Relaxed point defects in In2TeZnAs2 (P3m1)

Each is one defect in a periodic cell, named by the atoms that it adds and removes. Nearby atoms may have rearranged, and its site needn't be the most stable one. Unless it was free, the lattice is the bulk crystal's, which may come from another functional.

One interstitial As atom (As19In18Te9Zn9, charge -2, atomic moments summing to 0.5 μB), relaxed in r2SCAN+rVV10:
55
Lattice="-12.9044 0 0 -6.4522 -11.1755 0 -6.4522 3.7252 10.5492" pbc="T T T"
In -5.656 -4.212 0.345
In -2.924 -4.188 0.394
Te -17.166 -7.375 2.727
Te -12.821 -7.411 2.749
Te -10.716 -3.68 2.747
Te -8.581 -7.413 2.764
Te -12.859 0.026 2.768
Te -8.575 0.035 2.771
Te -4.265 -0.037 2.767
Te -14.974 -3.727 3.013
Te -6.48 -3.719 2.985
Zn -15.009 -8.629 3.628
Zn -10.703 -8.716 3.677
Zn -19.3 -8.645 3.656
Zn -12.768 -4.966 3.79
Zn -8.659 -4.959 3.805
Zn -14.995 -1.194 3.787
Zn -10.713 -1.236 3.76
Zn -6.442 -1.195 3.785
Zn -17.189 -4.934 3.895
As -14.982 -8.628 6.014
As -19.311 -8.647 6.054
As -10.7 -8.636 6.078
As -12.859 -4.922 6.189
As -8.574 -4.931 6.203
As -15.024 -1.158 6.188
As -10.706 -1.19 6.173
As -6.401 -1.156 6.184
As -17.177 -4.953 6.281
In -15.004 -6.207 7.04
In -10.72 -6.182 7.021
In -12.873 -2.42 7.023
In -8.545 -2.426 7.029
In -15.024 1.346 7.044
In -10.667 1.305 7.023
In -6.385 1.355 7.03
In -19.337 -6.216 7.063
In -17.167 -2.439 7.054
As -12.197 1.601 9.369
As -9.232 1.613 9.409
As -23.63 -6.32 9.655
As -15.051 -6.155 9.693
As -19.308 -6.134 9.712
As -21.451 -2.572 9.668
As -12.885 -2.62 9.655
As -17.161 -2.314 9.693
As -19.575 1.217 9.659
As -14.767 1.228 9.679
In -23.609 -3.858 10.417
In -17.17 0.3 10.352
In -19.247 -3.657 10.461
In -15.097 -3.686 10.477
In -14.997 3.692 10.46
In -10.737 3.656 10.462
In -6.457 3.683 10.455

One interstitial In atom (As18In19Te9Zn9, charge +3), loosely relaxed in r2SCAN+rVV10:
55
Lattice="-12.9044 0 0 -6.4522 -11.1755 0 -6.4522 3.7252 10.5492" pbc="T T T"
Te -12.901 0.008 2.61
Te -17.183 -7.438 2.8
Te -12.899 -7.447 2.783
Te -8.615 -7.44 2.799
Te -15.05 -3.738 2.799
Te -10.755 -3.737 2.8
Te -6.451 -3.725 2.773
Te -8.575 0.024 2.799
Te -4.325 0.021 2.799
Zn -15.042 -8.682 3.71
Zn -10.754 -8.685 3.707
Zn -19.351 -8.608 3.681
Zn -17.223 -4.956 3.688
Zn -12.902 -4.975 3.697
Zn -8.583 -4.957 3.69
Zn -15.153 -1.287 3.693
Zn -10.652 -1.282 3.691
Zn -6.451 -1.271 3.699
In -12.91 -0.03 5.403
As -14.998 -8.658 6.112
As -10.802 -8.659 6.11
As -17.183 -4.984 6.098
As -12.903 -5.021 6.101
As -8.624 -4.98 6.1
As -6.455 -1.238 6.106
As -19.353 -8.688 6.177
As -15.096 -1.247 6.19
As -10.718 -1.24 6.185
In -15.053 -6.207 7.013
In -10.752 -6.207 7.011
In -6.448 1.224 6.994
In -19.357 -6.05 7.066
In -12.905 -2.66 7.135
In -17.349 -2.579 7.088
In -8.468 -2.574 7.089
In -15.212 1.327 7.139
In -10.593 1.33 7.133
As -23.626 -6.188 9.649
As -15.085 -6.189 9.65
As -19.356 1.194 9.632
As -19.355 -6.225 9.684
As -21.516 -2.478 9.704
As -17.197 -2.48 9.703
As -12.903 -2.487 9.731
As -15.057 1.246 9.737
As -10.751 1.246 9.732
In -12.903 -7.461 10.218
In -21.513 -7.446 10.534
In -17.198 -7.448 10.533
In -19.357 -3.732 10.522
In -15.051 -3.734 10.536
In -10.757 -3.734 10.537
In -17.212 0.006 10.533
In -12.903 -0.001 10.513
In -8.598 0.009 10.532

Te in place of one In atom (As18In17Te10Zn9, charge +1), relaxed in r2SCAN+rVV10:
54
Lattice="-12.9044 0 0 -6.4522 -11.1755 0 -6.4522 3.7252 10.5492" pbc="T T T"
In -14.999 -3.764 0
Te -17.204 -7.448 2.788
Te -12.88 -7.44 2.782
Te -8.623 -7.438 2.78
Te -15.05 -3.737 2.819
Te -10.753 -3.713 2.805
Te -6.455 -3.736 2.818
Te -12.918 0.004 2.787
Te -8.586 0.004 2.786
Te -4.296 -0.014 2.782
Zn -19.368 -8.686 3.678
Zn -15.039 -8.685 3.675
Zn -10.748 -8.715 3.714
Zn -17.206 -4.975 3.745
Zn -12.896 -4.97 3.748
Zn -8.608 -4.97 3.749
Zn -15.056 -1.256 3.73
Zn -6.442 -1.254 3.725
Zn -10.751 -1.208 3.674
As -10.754 -8.684 6.117
As -19.521 -8.628 6.084
As -14.9 -8.635 6.089
As -17.209 -4.965 6.149
As -10.75 -1.333 6.098
As -15.066 -1.242 6.133
As -6.438 -1.242 6.129
As -12.878 -4.958 6.153
As -8.634 -4.953 6.154
In -19.373 -6.159 7.007
In -15.047 -6.16 7.009
In -10.755 -6.225 7.018
In -17.205 -2.486 7.008
In -12.953 -2.491 7.025
In -8.551 -2.488 7.026
In -15.119 1.214 7.023
In -6.389 1.213 7.023
Te -10.756 1.261 7.023
As -23.66 -6.215 9.666
As -19.364 -6.205 9.654
As -15.051 -6.205 9.656
As -21.508 -2.494 9.668
As -17.208 -2.468 9.655
As -12.907 -2.495 9.667
As -19.352 1.249 9.668
As -15.062 1.249 9.668
As -10.753 1.211 9.845
In -21.51 -7.445 10.507
In -17.207 -7.407 10.508
In -12.906 -7.446 10.508
In -19.345 -3.722 10.506
In -15.07 -3.72 10.507
In -10.756 -3.736 10.504
In -17.207 0.003 10.523
In -12.962 -0.038 10.545

Zn in place of one Te atom (As18In18Te8Zn10, charge -4), loosely relaxed in r2SCAN+rVV10:
54
Lattice="-12.9044 0 0 -6.4522 -11.1755 0 -6.4522 3.7252 10.5492" pbc="T T T"
In -12.932 -0.05 1.58
Te -17.225 -7.461 2.741
Te -8.628 -7.425 2.729
Te -15.093 -3.789 2.717
Te -10.756 -3.76 2.722
Te -8.644 -0.026 2.743
Te -4.442 0.027 2.707
Te -12.925 -7.453 2.794
Te -6.461 -3.742 2.781
Zn -14.966 -1.131 3.116
Zn -19.391 -8.955 3.373
Zn -11.03 -1.157 3.409
Zn -15.088 -8.72 3.737
Zn -10.748 -8.691 3.737
Zn -17.192 -5.02 3.738
Zn -12.917 -4.963 3.741
Zn -8.649 -4.987 3.732
Zn -6.526 -1.239 3.747
Zn -13.06 -0.053 4.209
As -14.958 -1.225 5.821
As -19.334 -8.663 5.946
As -10.71 -1.269 5.944
As -8.602 -4.964 6.143
As -15.036 -8.698 6.154
As -10.739 -8.697 6.153
As -17.151 -4.954 6.15
As -12.882 -5.006 6.16
As -6.414 -1.242 6.158
In -19.332 -6.22 6.943
In -12.867 -2.467 6.908
In -17.094 -2.43 6.926
In -14.989 1.213 6.908
In -10.78 1.205 6.914
In -8.59 -2.467 6.988
In -6.435 1.231 7.133
In -15.035 -6.231 7.156
In -10.721 -6.229 7.162
As -19.357 -6.187 9.605
As -21.498 -2.492 9.641
As -17.182 -2.472 9.593
As -12.886 -2.517 9.597
As -15.03 1.222 9.597
As -10.739 1.226 9.602
As -23.878 -6.386 9.828
As -14.831 -6.359 9.834
As -19.336 1.529 9.797
In -21.555 -7.409 10.418
In -17.154 -7.399 10.4
In -23.627 -3.852 10.425
In -15.068 -3.82 10.418
In -17.273 0.036 10.411
In -8.495 0.03 10.41
In -19.33 -3.71 10.474
In -12.884 -0.035 10.468

Zn in place of one Te atom (As18In18Te8Zn10, charge -3, atomic moments summing to 0.5 μB), loosely relaxed in r2SCAN+rVV10:
54
Lattice="-12.9044 0 0 -6.4522 -11.1755 0 -6.4522 3.7252 10.5492" pbc="T T T"
In -13.085 0.067 1.497
Te -17.202 -7.443 2.73
Te -8.601 -7.443 2.733
Te -15.087 -3.867 2.694
Te -10.774 -3.769 2.706
Te -8.66 -0.028 2.726
Te -4.331 -0.025 2.729
Te -12.896 -7.496 2.772
Te -6.476 -3.729 2.773
Zn -14.88 -1.302 3.242
Zn -19.324 -8.935 3.39
Zn -10.907 -1.264 3.562
Zn -15.079 -8.717 3.726
Zn -10.721 -8.718 3.724
Zn -17.23 -5.013 3.743
Zn -12.908 -5.016 3.734
Zn -8.644 -4.995 3.729
Zn -6.49 -1.223 3.727
Zn -12.944 -0.064 4.228
As -14.946 -1.207 5.828
As -19.33 -8.642 5.937
As -10.709 -1.257 6.035
As -15.039 -8.688 6.142
As -10.746 -8.692 6.141
As -8.636 -4.972 6.143
As -17.171 -4.936 6.15
As -6.421 -1.209 6.14
As -12.899 -5.004 6.151
In -19.35 -6.201 6.95
In -12.879 -2.481 6.929
In -17.114 -2.412 6.91
In -14.991 1.247 6.894
In -10.781 1.247 6.933
In -8.557 -2.486 6.983
In -15.054 -6.222 7.127
In -6.441 1.258 7.134
In -10.759 -6.236 7.161
As -19.38 -6.185 9.612
As -21.509 -2.482 9.626
As -17.191 -2.456 9.582
As -12.902 -2.516 9.607
As -15.034 1.222 9.577
As -10.75 1.239 9.61
As -23.898 -6.382 9.836
As -14.89 -6.331 9.804
As -19.348 1.551 9.797
In -21.577 -7.417 10.397
In -17.185 -7.396 10.415
In -15.088 -3.802 10.425
In -10.731 -3.843 10.418
In -8.504 0.043 10.387
In -17.282 0.054 10.381
In -19.341 -3.7 10.453
In -12.891 -0.031 10.46

Zn in place of one As atom (As17In18Te9Zn10, charge -1), relaxed in r2SCAN+rVV10:
54
Lattice="-12.9044 0 0 -6.4522 -11.1755 0 -6.4522 3.7252 10.5492" pbc="T T T"
In -8.676 -7.422 0.006
In -8.459 -0.053 0.004
In -2.338 -3.617 0.269
Te -6.419 -3.721 2.723
Te -12.931 -7.481 2.796
Te -17.225 -7.434 2.808
Te -8.662 -7.4 2.819
Te -10.719 -3.719 2.801
Te -12.915 0 2.791
Te -8.597 0.002 2.833
Te -4.28 0.025 2.783
Te -14.996 -3.742 3.041
Zn -19.405 -8.68 3.669
Zn -6.418 -1.252 3.735
Zn -15.089 -8.689 3.799
Zn -10.782 -8.71 3.798
Zn -17.242 -4.958 3.804
Zn -12.802 -5.035 3.777
Zn -8.538 -4.915 3.796
Zn -15.08 -1.196 3.818
Zn -10.764 -1.24 3.758
As -19.505 -8.622 6.06
As -15.173 -8.728 6.208
As -10.835 -8.69 6.208
As -17.218 -4.979 6.208
As -12.873 -5.005 6.168
As -8.595 -4.907 6.215
As -15.057 -1.211 6.22
As -10.788 -1.185 6.161
As -6.466 -1.243 6.15
In -15.043 -6.231 7.012
In -17.214 -2.481 7.017
In -12.898 -2.512 6.983
In -19.375 -6.203 7.081
In -10.723 -6.202 7.061
In -8.645 -2.413 7.077
In -6.546 1.233 7.051
In -15.117 1.275 7.072
In -11.006 1.313 7.087
As -12.92 -2.676 9.636
Zn -10.767 1.276 9.622
As -23.521 -6.259 9.715
As -19.225 -6.248 9.728
As -14.914 -6.117 9.663
As -17.254 -2.462 9.673
As -21.525 -2.364 9.749
As -19.45 1.214 9.724
As -14.969 1.179 9.728
In -12.731 -0.212 10.347
In -10.485 3.643 10.434
In -25.72 -7.452 10.495
In -23.605 -3.764 10.518
In -19.401 -3.742 10.492
In -17.221 0.022 10.511

Zn in place of one As atom (As17In18Te9Zn10, charge -3), relaxed in r2SCAN+rVV10:
54
Lattice="-12.9044 0 0 -6.4522 -11.1755 0 -6.4522 3.7252 10.5492" pbc="T T T"
In -4.324 -0.269 0.02
Te -17.205 -7.442 2.805
Te -12.878 -7.429 2.764
Te -8.629 -7.43 2.761
Te -10.752 -3.767 2.771
Te -12.917 -0.013 2.791
Te -8.588 -0.011 2.791
Te -15.023 -3.746 2.888
Te -6.478 -3.745 2.878
Te -4.299 0.041 2.908
Zn -19.398 -8.684 3.715
Zn -15.013 -8.685 3.716
Zn -10.751 -1.288 3.701
Zn -10.752 -8.661 3.802
Zn -17.206 -4.964 3.8
Zn -12.895 -4.978 3.822
Zn -8.604 -4.977 3.816
Zn -15.068 -1.262 3.81
Zn -6.433 -1.265 3.806
As -19.347 -8.703 6.103
As -15.068 -8.707 6.103
As -10.753 -1.245 6.088
As -10.758 -8.65 6.204
As -17.207 -4.992 6.209
As -12.907 -4.963 6.225
As -8.608 -4.964 6.22
As -15.04 -1.227 6.215
As -6.468 -1.231 6.21
In -17.206 -2.489 7.029
In -15.041 1.28 7.044
In -6.473 1.272 7.045
In -19.367 -6.258 7.067
In -15.051 -6.263 7.071
In -10.757 -6.185 7.098
In -12.866 -2.464 7.078
In -8.641 -2.466 7.075
In -10.757 1.216 7.137
Zn -10.734 1.178 9.61
As -15.115 -6.26 9.723
As -19.324 -6.246 9.719
As -23.675 -6.14 9.744
As -17.196 -2.52 9.675
As -21.478 -2.424 9.727
As -12.929 -2.406 9.729
As -19.327 1.228 9.7
As -15.081 1.251 9.696
In -15.01 -3.776 10.443
In -12.922 -7.45 10.485
In -21.519 -7.429 10.486
In -19.382 -3.765 10.45
In -10.757 -3.627 10.505
In -17.196 -0.021 10.47
In -8.705 0.136 10.537
In -12.791 0.164 10.518

Zn in place of one As atom (As17In18Te9Zn10, charge -2, atomic moments summing to 0.6 μB), relaxed in r2SCAN+rVV10:
54
Lattice="-12.9044 0 0 -6.4522 -11.1755 0 -6.4522 3.7252 10.5492" pbc="T T T"
In -2.325 -3.616 0.131
Te -17.213 -7.444 2.805
Te -12.892 -7.45 2.771
Te -8.644 -7.418 2.79
Te -10.738 -3.751 2.777
Te -6.455 -3.734 2.826
Te -12.919 -0.009 2.789
Te -8.594 -0.006 2.808
Te -4.296 0.046 2.863
Te -15.017 -3.742 2.959
Zn -19.4 -8.685 3.694
Zn -15.035 -8.682 3.742
Zn -10.76 -1.275 3.716
Zn -10.765 -8.68 3.814
Zn -17.225 -4.971 3.804
Zn -12.849 -5.006 3.802
Zn -8.58 -4.953 3.811
Zn -6.431 -1.252 3.776
Zn -15.08 -1.226 3.812
As -19.406 -8.672 6.084
As -15.114 -8.711 6.135
As -10.772 -1.219 6.104
As -10.79 -8.67 6.22
As -17.211 -4.989 6.208
As -12.89 -4.98 6.2
As -8.601 -4.94 6.221
As -15.05 -1.22 6.214
As -6.47 -1.237 6.186
In -15.045 -6.247 7.04
In -17.211 -2.487 7.017
In -12.881 -2.483 7.026
In -6.513 1.257 7.042
In -19.369 -6.238 7.071
In -10.742 -6.192 7.083
In -8.652 -2.44 7.066
In -15.066 1.277 7.052
In -10.856 1.252 7.118
Zn -10.772 1.264 9.614
As -23.585 -6.215 9.734
As -19.267 -6.234 9.722
As -15.006 -6.172 9.693
As -17.235 -2.482 9.667
As -12.922 -2.544 9.681
As -21.52 -2.398 9.728
As -19.412 1.229 9.709
As -15.01 1.201 9.712
In -12.866 -7.443 10.494
In -19.404 -3.743 10.464
In -15.083 -3.721 10.503
In -10.735 -3.714 10.512
In -12.742 -0.057 10.473
In -17.219 0.009 10.482
In -10.614 3.577 10.518
In -14.967 3.696 10.518

In in place of one Te atom (As18In19Te8Zn9, charge +1), relaxed in r2SCAN+rVV10:
54
Lattice="-12.9044 0 0 -6.4522 -11.1755 0 -6.4522 3.7252 10.5492" pbc="T T T"
In -12.907 0.247 0.806
Te -17.157 -7.425 2.72
Te -8.655 -7.426 2.719
Te -15.037 -3.776 2.717
Te -10.771 -3.776 2.716
Te -8.59 0.03 2.724
Te -4.315 0.028 2.725
Te -12.905 -7.481 2.762
Te -6.456 -3.689 2.796
Zn -19.358 -8.356 3.656
Zn -17.215 -4.955 3.722
Zn -12.905 -5.01 3.74
Zn -8.596 -4.96 3.726
Zn -15.044 -8.69 3.76
Zn -10.766 -8.693 3.758
Zn -6.453 -1.202 3.779
Zn -15.486 -1.517 3.852
Zn -10.32 -1.517 3.851
In -12.902 -0.155 4.192
As -19.358 -8.805 6.031
As -17.184 -4.983 6.126
As -12.905 -5.017 6.134
As -8.625 -4.987 6.13
As -15.037 -8.673 6.152
As -10.772 -8.674 6.15
As -15.079 -1.286 6.186
As -10.727 -1.288 6.185
As -6.452 -1.152 6.188
In -19.355 -6.216 6.913
In -12.903 -2.575 7.031
In -17.306 -2.528 7.043
In -8.5 -2.531 7.044
In -15.113 1.239 7
In -10.696 1.238 6.999
In -15.047 -6.215 7.081
In -10.764 -6.218 7.08
In -6.452 1.327 7.157
As -19.357 -6.223 9.576
As -15.041 1.234 9.638
As -10.764 1.235 9.638
As -23.759 -6.264 9.725
As -14.959 -6.256 9.725
As -12.903 -2.49 9.668
As -21.484 -2.441 9.672
As -17.233 -2.439 9.67
As -19.354 1.549 9.815
In -21.537 -7.426 10.394
In -17.178 -7.424 10.394
In -15.095 -3.752 10.401
In -10.716 -3.759 10.403
In -17.281 0.087 10.402
In -8.524 0.086 10.401
In -19.358 -3.743 10.463
In -12.902 -0.009 10.501

In in place of one Te atom (As18In19Te8Zn9, charge +3), relaxed in r2SCAN+rVV10:
54
Lattice="-12.9044 0 0 -6.4522 -11.1755 0 -6.4522 3.7252 10.5492" pbc="T T T"
Te -17.16 -7.443 2.745
Te -8.641 -7.44 2.747
Te -15.024 -3.761 2.739
Te -10.782 -3.757 2.741
Te -8.589 0.045 2.74
Te -4.303 0.044 2.738
Te -12.898 -7.459 2.754
Te -6.448 -3.708 2.758
Zn -15.023 -8.676 3.743
Zn -10.773 -8.677 3.745
Zn -17.21 -4.957 3.681
Zn -12.902 -5.014 3.731
Zn -8.594 -4.95 3.683
Zn -6.445 -1.235 3.691
Zn -15.461 -1.484 3.832
Zn -10.337 -1.48 3.836
Zn -19.353 -8.168 3.852
In -12.903 -0.031 4.254
As -15.025 -8.672 6.131
As -10.777 -8.673 6.132
As -17.207 -4.972 6.084
As -12.902 -5.002 6.121
As -8.597 -4.972 6.086
As -6.451 -1.223 6.095
As -19.355 -8.75 6.163
As -15.034 -1.238 6.168
As -10.768 -1.237 6.17
In -19.354 -6.165 6.997
In -15.073 -6.195 6.966
In -10.731 -6.195 6.968
In -12.901 -2.575 7.021
In -17.271 -2.524 7.005
In -8.534 -2.524 7.009
In -6.449 1.234 6.989
In -15.134 1.267 7.019
In -10.67 1.269 7.017
As -23.62 -6.18 9.639
As -19.354 -6.223 9.636
As -15.088 -6.178 9.636
As -21.504 -2.493 9.65
As -17.201 -2.492 9.647
As -12.9 -2.459 9.644
As -15.044 1.233 9.644
As -10.761 1.234 9.643
As -19.354 1.193 9.657
In -12.902 -7.448 10.086
In -21.499 -7.475 10.455
In -17.209 -7.475 10.455
In -19.352 -3.74 10.482
In -15.032 -3.699 10.463
In -10.77 -3.7 10.463
In -17.176 -0.009 10.461
In -12.902 0.009 10.49
In -8.629 -0.009 10.46

In in place of one Te atom (As18In19Te8Zn9, charge -1), loosely relaxed in r2SCAN+rVV10:
54
Lattice="-12.9044 0 0 -6.4522 -11.1755 0 -6.4522 3.7252 10.5492" pbc="T T T"
In -12.905 -7.4 0.014
In -12.929 0.011 0.225
Te -15.03 -3.849 2.73
Te -10.782 -3.822 2.736
Te -6.455 -3.685 2.744
Te -12.891 -7.562 2.838
Te -17.189 -7.388 2.763
Te -8.583 -7.416 2.773
Te -8.774 -0.06 2.796
Te -4.113 -0.073 2.803
In -12.906 0.134 2.981
Zn -19.308 -8.662 3.737
Zn -15.12 -8.728 3.726
Zn -10.669 -8.741 3.727
Zn -12.903 -5.071 3.744
Zn -8.579 -4.965 3.714
Zn -17.234 -4.949 3.72
Zn -6.442 -1.208 3.686
Zn -14.852 -1.507 3.819
Zn -10.871 -1.49 3.866
As -15.063 -8.679 6.126
As -10.738 -8.681 6.127
As -12.904 -4.959 6.141
As -17.221 -4.931 6.125
As -8.596 -4.935 6.121
As -6.452 -1.218 6.09
As -19.354 -8.559 6.166
As -15.048 -1.23 6.19
As -10.765 -1.221 6.227
In -15.075 -6.189 6.984
In -10.738 -6.194 6.992
In -17.224 -2.463 7.003
In -12.913 -2.495 7.043
In -8.578 -2.47 7.003
In -15.016 1.293 6.976
In -10.786 1.31 6.989
In -6.449 1.253 6.971
In -19.36 -6.131 7.089
As -23.706 -6.236 9.628
As -15.031 -6.222 9.619
As -19.355 1.316 9.599
As -15.048 1.256 9.638
As -10.752 1.263 9.648
As -19.362 -6.164 9.749
As -21.505 -2.475 9.658
As -17.209 -2.472 9.662
As -12.904 -2.505 9.684
In -17.238 0.034 10.429
In -8.564 0.028 10.431
In -21.547 -7.425 10.483
In -17.179 -7.419 10.498
In -15.07 -3.759 10.491
In -10.738 -3.767 10.481
In -12.899 -0.005 10.463

In in place of one Te atom (As18In19Te8Zn9, charge -3), relaxed in r2SCAN+rVV10:
54
Lattice="-12.9044 0 0 -6.4522 -11.1755 0 -6.4522 3.7252 10.5492" pbc="T T T"
In -12.899 -7.424 0.055
In -12.916 -0.081 0.384
Te -17.215 -7.443 2.781
Te -8.592 -7.435 2.779
Te -15.069 -3.726 2.775
Te -10.738 -3.737 2.771
Te -6.449 -3.749 2.765
Te -8.558 -0.006 2.764
Te -4.35 0.011 2.76
Te -12.906 -7.427 2.874
In -12.892 0.013 3.08
Zn -15.005 -1.176 3.618
Zn -10.8 -1.198 3.643
Zn -19.359 -8.774 3.737
Zn -15.089 -8.713 3.729
Zn -10.717 -8.699 3.731
Zn -17.171 -4.995 3.698
Zn -8.628 -4.988 3.702
Zn -12.905 -4.916 3.749
Zn -6.45 -1.258 3.703
As -15.063 -8.698 6.139
As -10.736 -8.696 6.141
As -17.21 -4.941 6.115
As -8.591 -4.941 6.118
As -15.074 -1.256 6.086
As -10.712 -1.263 6.105
As -6.443 -1.278 6.117
As -19.351 -8.607 6.179
As -12.9 -4.962 6.157
In -19.353 -6.157 7.045
In -15.076 -6.203 7.016
In -10.724 -6.203 7.022
In -17.181 -2.47 7.037
In -12.898 -2.453 6.958
In -15.019 1.223 6.977
In -10.78 1.223 6.98
In -6.447 1.209 6.976
In -8.602 -2.473 7.05
As -12.9 -2.497 9.632
As -15.058 1.243 9.65
As -19.352 1.273 9.614
As -23.731 -6.267 9.659
As -14.989 -6.258 9.654
As -19.36 -6.152 9.698
As -21.498 -2.5 9.703
As -17.208 -2.499 9.693
As -10.741 1.246 9.653
In -21.533 -7.418 10.474
In -17.186 -7.412 10.471
In -15.052 -3.78 10.491
In -10.752 -3.787 10.493
In -17.237 0.001 10.49
In -12.899 -0.01 10.482
In -8.561 0.002 10.494

In in place of one Te atom (As18In19Te8Zn9, charge +2, atomic moments summing to 0.6 μB), relaxed in r2SCAN+rVV10:
54
Lattice="-12.9044 0 0 -6.4522 -11.1755 0 -6.4522 3.7252 10.5492" pbc="T T T"
In -12.907 0.027 0.425
Te -12.904 -7.463 2.75
Te -17.163 -7.43 2.745
Te -8.649 -7.431 2.745
Te -15.033 -3.778 2.735
Te -10.778 -3.778 2.737
Te -8.576 0.048 2.737
Te -4.329 0.046 2.736
Te -6.454 -3.707 2.812
Zn -17.205 -4.962 3.736
Zn -8.606 -4.963 3.739
Zn -15.033 -8.672 3.763
Zn -10.776 -8.675 3.763
Zn -19.358 -8.203 3.81
Zn -12.906 -5.017 3.753
Zn -15.492 -1.5 3.815
Zn -10.319 -1.498 3.815
Zn -6.453 -1.221 3.757
In -12.902 -0.047 4.117
As -19.357 -8.758 6.131
As -17.174 -4.984 6.141
As -12.905 -5 6.147
As -8.636 -4.986 6.143
As -15.032 -1.235 6.143
As -10.772 -1.238 6.144
As -15.033 -8.668 6.155
As -10.776 -8.67 6.155
As -6.451 -1.172 6.162
In -19.356 -6.169 6.973
In -12.902 -2.558 7.032
In -17.27 -2.513 7.004
In -8.535 -2.516 7.007
In -15.122 1.261 7.027
In -10.687 1.26 7.026
In -15.034 -6.216 7.076
In -10.777 -6.217 7.076
In -6.453 1.303 7.096
As -19.358 -6.215 9.616
As -21.513 -2.477 9.647
As -17.2 -2.475 9.644
As -23.727 -6.255 9.735
As -14.989 -6.251 9.735
As -12.904 -2.476 9.667
As -15.044 1.234 9.661
As -10.764 1.235 9.661
As -19.356 1.35 9.755
In -21.521 -7.439 10.431
In -17.194 -7.438 10.43
In -10.749 -3.752 10.44
In -15.06 -3.749 10.439
In -17.227 0.017 10.438
In -8.58 0.016 10.437
In -19.356 -3.727 10.456
In -12.903 -0.004 10.52

In in place of one Te atom (As18In19Te8Zn9, charge -2, atomic moments summing to 0.6 μB), loosely relaxed in r2SCAN+rVV10:
54
Lattice="-12.9044 0 0 -6.4522 -11.1755 0 -6.4522 3.7252 10.5492" pbc="T T T"
In -12.904 -7.415 0.03
In -12.917 -0.024 0.296
Te -17.199 -7.419 2.771
Te -8.59 -7.426 2.777
Te -15.052 -3.774 2.757
Te -10.756 -3.764 2.76
Te -6.45 -3.718 2.756
Te -8.647 -0.028 2.779
Te -4.252 -0.031 2.781
Te -12.897 -7.478 2.855
In -12.898 0.058 3.03
Zn -19.335 -8.727 3.729
Zn -15.095 -8.713 3.728
Zn -10.701 -8.715 3.73
Zn -17.201 -4.976 3.706
Zn -12.903 -4.972 3.747
Zn -8.604 -4.976 3.704
Zn -14.958 -1.325 3.723
Zn -6.45 -1.232 3.692
Zn -10.829 -1.32 3.754
As -15.061 -8.692 6.134
As -10.739 -8.691 6.136
As -12.902 -4.963 6.15
As -17.212 -4.942 6.117
As -8.592 -4.943 6.116
As -6.447 -1.252 6.102
As -15.065 -1.246 6.147
As -19.352 -8.59 6.166
As -10.734 -1.245 6.169
In -15.073 -6.201 7.001
In -10.731 -6.2 7.006
In -17.207 -2.474 7.022
In -12.904 -2.475 6.996
In -8.586 -2.478 7.024
In -6.448 1.225 6.978
In -15.018 1.257 6.979
In -10.783 1.262 6.986
In -19.354 -6.151 7.061
As -23.709 -6.25 9.642
As -15.013 -6.242 9.638
As -15.054 1.246 9.646
As -19.353 1.294 9.61
As -19.359 -6.161 9.718
As -21.503 -2.487 9.678
As -17.208 -2.486 9.678
As -12.903 -2.504 9.656
As -10.748 1.25 9.651
In -21.533 -7.426 10.479
In -17.185 -7.421 10.483
In -15.062 -3.771 10.495
In -10.745 -3.777 10.488
In -17.239 0.016 10.467
In -12.9 -0.011 10.476
In -8.563 0.015 10.467

In in place of one As atom (As17In19Te9Zn9, charge -2), loosely relaxed in r2SCAN+rVV10:
54
Lattice="-12.9044 0 0 -6.4522 -11.1755 0 -6.4522 3.7252 10.5492" pbc="T T T"
In -15.022 -3.707 0.017
In -6.487 -3.7 0.008
In -4.308 -0.026 0.032
Te -12.871 -7.435 2.736
Te -8.632 -7.436 2.736
Te -10.751 -3.774 2.741
Te -17.203 -7.447 2.779
Te -12.915 -0.016 2.761
Te -8.587 -0.016 2.764
Te -15.01 -3.755 2.88
Te -6.491 -3.754 2.874
Te -4.299 0.054 2.889
Zn -19.4 -8.686 3.665
Zn -15.006 -8.686 3.664
Zn -10.751 -1.298 3.65
Zn -10.75 -8.655 3.793
Zn -17.204 -4.974 3.757
Zn -12.876 -4.992 3.798
Zn -8.623 -4.994 3.795
Zn -15.059 -1.256 3.761
Zn -6.44 -1.259 3.762
As -10.752 -1.271 6.036
As -19.364 -8.694 6.053
As -15.042 -8.693 6.05
As -10.753 -8.657 6.191
As -17.205 -4.987 6.163
As -12.894 -4.973 6.196
As -8.611 -4.976 6.194
As -15.041 -1.234 6.167
As -6.464 -1.237 6.166
In -10.75 1.219 6.942
In -19.357 -6.251 7.016
In -15.052 -6.25 7.015
In -17.204 -2.49 6.983
In -12.876 -2.472 7.022
In -8.63 -2.475 7.021
In -15.037 1.262 7.004
In -6.467 1.259 7.003
In -10.753 -6.195 7.08
As -17.204 -2.507 9.628
In -10.749 1.214 9.625
As -23.664 -6.173 9.721
As -19.35 -6.209 9.671
As -15.07 -6.213 9.67
As -21.484 -2.473 9.675
As -12.929 -2.467 9.676
As -19.317 1.233 9.658
As -15.098 1.24 9.659
In -19.369 -3.746 10.439
In -15.039 -3.75 10.436
In -21.504 -7.45 10.478
In -12.918 -7.457 10.473
In -10.756 -3.668 10.493
In -17.206 -0.023 10.451
